Relaxed structures: Bi(0001) on KTaO3(110) (cubic perovskite structure)

The metal film is strained to fit the substrate, and the learned potential PET-MAD placed it. DFT then relaxed the substrate's upper half and the film's two nearest planes, with the rest of the film rigid.

The substrate's slab alone (18 K, 54 O and 18 Ta atoms), relaxed in r2SCAN+rVV10:
90
Lattice="0 7.9619 0 -16.8898 0 0 0 0 31.8721" pbc="T T F"
O -12.924 1.991 5.5
O -7.294 1.991 5.5
O -1.664 1.991 5.5
O -12.924 5.972 5.5
O -7.294 5.972 5.5
O -1.664 5.972 5.5
K -11.387 0 6.348
K -5.757 0 6.348
K -0.127 0 6.348
K -11.387 3.981 6.348
K -5.757 3.981 6.348
K -0.127 3.981 6.348
O -14.371 0 6.815
O -8.741 0 6.815
O -3.111 0 6.815
O -14.371 3.981 6.815
O -8.741 3.981 6.815
O -3.111 3.981 6.815
Ta -14.02 1.99 6.911
Ta -8.39 1.99 6.911
Ta -2.76 1.99 6.911
Ta -14.02 5.971 6.911
Ta -8.39 5.971 6.911
Ta -2.76 5.971 6.911
O -15.744 1.991 8.116
O -10.114 1.991 8.116
O -4.484 1.991 8.116
O -15.744 5.972 8.116
O -10.114 5.972 8.116
O -4.484 5.972 8.116
O -12.831 1.991 8.311
O -7.201 1.991 8.311
O -1.571 1.991 8.311
O -12.831 5.972 8.311
O -7.201 5.972 8.311
O -1.571 5.972 8.311
K -14.075 0 9.638
O -11.26 0 9.638
K -8.445 0 9.638
O -5.63 0 9.638
K -2.815 0 9.638
O 0 0 9.638
Ta -11.26 1.991 9.638
Ta -5.63 1.991 9.638
Ta 0 1.991 9.638
K -14.075 3.981 9.638
O -11.26 3.981 9.638
K -8.445 3.981 9.638
O -5.63 3.981 9.638
K -2.815 3.981 9.638
O 0 3.981 9.638
Ta -11.26 5.971 9.638
Ta -5.63 5.971 9.638
Ta 0 5.971 9.638
O -12.835 1.986 10.961
O -7.204 1.993 10.963
O -1.573 1.994 10.963
O -12.834 5.977 10.963
O -7.204 5.97 10.962
O -1.574 5.969 10.962
O -15.744 1.993 11.161
O -10.116 1.99 11.162
O -4.485 1.989 11.161
O -15.745 5.969 11.162
O -10.114 5.973 11.161
O -4.485 5.973 11.161
Ta -14.017 1.991 12.366
Ta -8.389 1.992 12.366
Ta -2.758 1.993 12.366
Ta -14.018 5.973 12.366
Ta -8.388 5.973 12.366
Ta -2.758 5.973 12.366
O -14.373 0.001 12.46
O -8.736 0 12.459
O -3.107 0.001 12.463
O -14.364 3.982 12.462
O -8.741 3.982 12.461
O -3.111 3.982 12.458
K -11.385 0 12.866
K -5.756 0.003 12.914
K -0.125 0.002 12.938
K -11.384 3.983 12.947
K -5.755 3.982 12.896
K -0.126 3.983 12.867
O -12.913 1.985 13.769
O -7.288 1.991 13.772
O -1.658 1.996 13.772
O -12.918 5.977 13.772
O -7.286 5.971 13.771
O -1.657 5.967 13.77

The strained film alone (48 Bi atoms), relaxed in r2SCAN+rVV10:
48
Lattice="0 7.9619 0 -16.8898 0 0 0 0 31.8721" pbc="T T F"
Bi -15.414 0.141 16.398
Bi -11.196 0.14 16.4
Bi -6.973 0.143 16.401
Bi -2.752 0.143 16.394
Bi -13.309 4.124 16.4
Bi -9.085 4.125 16.393
Bi -4.86 4.121 16.402
Bi -0.639 4.123 16.398
Bi -13.305 1.529 18.058
Bi -9.085 1.533 18.055
Bi -4.862 1.525 18.058
Bi -0.64 1.526 18.054
Bi -15.42 5.51 18.058
Bi -11.195 5.506 18.058
Bi -6.975 5.507 18.057
Bi -2.748 5.512 18.056
Bi -15.419 3.115 20.665
Bi -11.196 3.115 20.665
Bi -6.974 3.115 20.665
Bi -2.751 3.115 20.665
Bi -13.308 7.096 20.665
Bi -9.085 7.096 20.665
Bi -4.863 7.096 20.665
Bi -0.64 7.096 20.665
Bi -15.419 0.461 22.277
Bi -11.196 0.461 22.277
Bi -6.974 0.461 22.277
Bi -2.751 0.461 22.277
Bi -13.308 4.442 22.277
Bi -9.085 4.442 22.277
Bi -4.863 4.442 22.277
Bi -0.64 4.442 22.277
Bi -13.308 1.788 24.676
Bi -9.085 1.788 24.676
Bi -4.863 1.788 24.676
Bi -0.64 1.788 24.676
Bi -15.419 5.769 24.676
Bi -11.196 5.769 24.676
Bi -6.974 5.769 24.676
Bi -2.751 5.769 24.676
Bi -15.419 3.115 26.289
Bi -11.196 3.115 26.289
Bi -6.974 3.115 26.289
Bi -2.751 3.115 26.289
Bi -13.308 7.096 26.289
Bi -9.085 7.096 26.289
Bi -4.863 7.096 26.289
Bi -0.64 7.096 26.289

The substrate's slab alone (18 K, 54 O and 18 Ta atoms), relaxed in r2SCAN+rVV10:
90
Lattice="0 7.9619 0 -16.8898 0 0 0 0 31.8721" pbc="T T F"
O -12.924 1.991 5.5
O -7.294 1.991 5.5
O -1.664 1.991 5.5
O -12.924 5.972 5.5
O -7.294 5.972 5.5
O -1.664 5.972 5.5
K -11.387 0 6.348
K -5.757 0 6.348
K -0.127 0 6.348
K -11.387 3.981 6.348
K -5.757 3.981 6.348
K -0.127 3.981 6.348
O -14.371 0 6.815
O -8.741 0 6.815
O -3.111 0 6.815
O -14.371 3.981 6.815
O -8.741 3.981 6.815
O -3.111 3.981 6.815
Ta -14.02 1.99 6.911
Ta -8.39 1.99 6.911
Ta -2.76 1.99 6.911
Ta -14.02 5.971 6.911
Ta -8.39 5.971 6.911
Ta -2.76 5.971 6.911
O -15.744 1.991 8.116
O -10.114 1.991 8.116
O -4.484 1.991 8.116
O -15.744 5.972 8.116
O -10.114 5.972 8.116
O -4.484 5.972 8.116
O -12.831 1.991 8.311
O -7.201 1.991 8.311
O -1.571 1.991 8.311
O -12.831 5.972 8.311
O -7.201 5.972 8.311
O -1.571 5.972 8.311
K -14.075 0 9.638
O -11.26 0 9.638
K -8.445 0 9.638
O -5.63 0 9.638
K -2.815 0 9.638
O 0 0 9.638
Ta -11.26 1.991 9.638
Ta -5.63 1.991 9.638
Ta 0 1.991 9.638
K -14.075 3.981 9.638
O -11.26 3.981 9.638
K -8.445 3.981 9.638
O -5.63 3.981 9.638
K -2.815 3.981 9.638
O 0 3.981 9.638
Ta -11.26 5.971 9.638
Ta -5.63 5.971 9.638
Ta 0 5.971 9.638
O -12.834 1.991 10.961
O -7.204 1.991 10.961
O -1.574 1.991 10.961
O -12.834 5.972 10.961
O -7.204 5.972 10.961
O -1.574 5.972 10.961
O -15.749 1.991 11.164
O -10.119 1.991 11.164
O -4.489 1.991 11.164
O -15.749 5.971 11.164
O -10.119 5.971 11.164
O -4.489 5.971 11.164
Ta -14.021 1.991 12.362
Ta -8.391 1.991 12.362
Ta -2.761 1.991 12.362
Ta -14.021 5.972 12.362
Ta -8.391 5.972 12.362
Ta -2.761 5.972 12.362
O -14.371 0 12.457
O -8.741 0 12.457
O -3.111 0 12.457
O -14.371 3.981 12.457
O -8.741 3.981 12.457
O -3.111 3.981 12.457
K -11.388 0 12.93
K -5.758 0 12.93
K -0.128 0 12.93
K -11.388 3.982 12.93
K -5.758 3.982 12.93
K -0.128 3.982 12.93
O -12.929 1.991 13.775
O -7.299 1.991 13.775
O -1.669 1.991 13.775
O -12.929 5.972 13.775
O -7.299 5.972 13.775
O -1.669 5.972 13.775

The strained film alone (48 Bi atoms), relaxed in r2SCAN+rVV10:
48
Lattice="0 7.9619 0 -16.8898 0 0 0 0 31.8721" pbc="T T F"
Bi -13.247 3.79 14.902
Bi -9.025 3.79 14.902
Bi -4.803 3.79 14.902
Bi -0.58 3.79 14.902
Bi -15.359 7.771 14.902
Bi -11.136 7.771 14.902
Bi -6.914 7.771 14.902
Bi -2.691 7.771 14.902
Bi -13.248 1.195 16.562
Bi -9.025 1.195 16.562
Bi -4.803 1.195 16.562
Bi -0.58 1.195 16.562
Bi -15.359 5.176 16.562
Bi -11.136 5.176 16.562
Bi -6.914 5.176 16.562
Bi -2.692 5.176 16.562
Bi -15.346 2.846 19.218
Bi -11.123 2.846 19.218
Bi -6.901 2.846 19.218
Bi -2.679 2.846 19.218
Bi -13.235 6.827 19.218
Bi -9.012 6.827 19.218
Bi -4.79 6.827 19.218
Bi -0.567 6.827 19.218
Bi -15.346 0.192 20.831
Bi -11.123 0.192 20.831
Bi -6.901 0.192 20.831
Bi -2.679 0.192 20.831
Bi -13.235 4.173 20.831
Bi -9.012 4.173 20.831
Bi -4.79 4.173 20.831
Bi -0.567 4.173 20.831
Bi -13.235 1.519 23.229
Bi -9.012 1.519 23.229
Bi -4.79 1.519 23.229
Bi -0.567 1.519 23.229
Bi -15.346 5.5 23.229
Bi -11.123 5.5 23.229
Bi -6.901 5.5 23.229
Bi -2.679 5.5 23.229
Bi -15.346 2.846 24.842
Bi -11.123 2.846 24.842
Bi -6.901 2.846 24.842
Bi -2.679 2.846 24.842
Bi -13.235 6.827 24.842
Bi -9.012 6.827 24.842
Bi -4.79 6.827 24.842
Bi -0.567 6.827 24.842
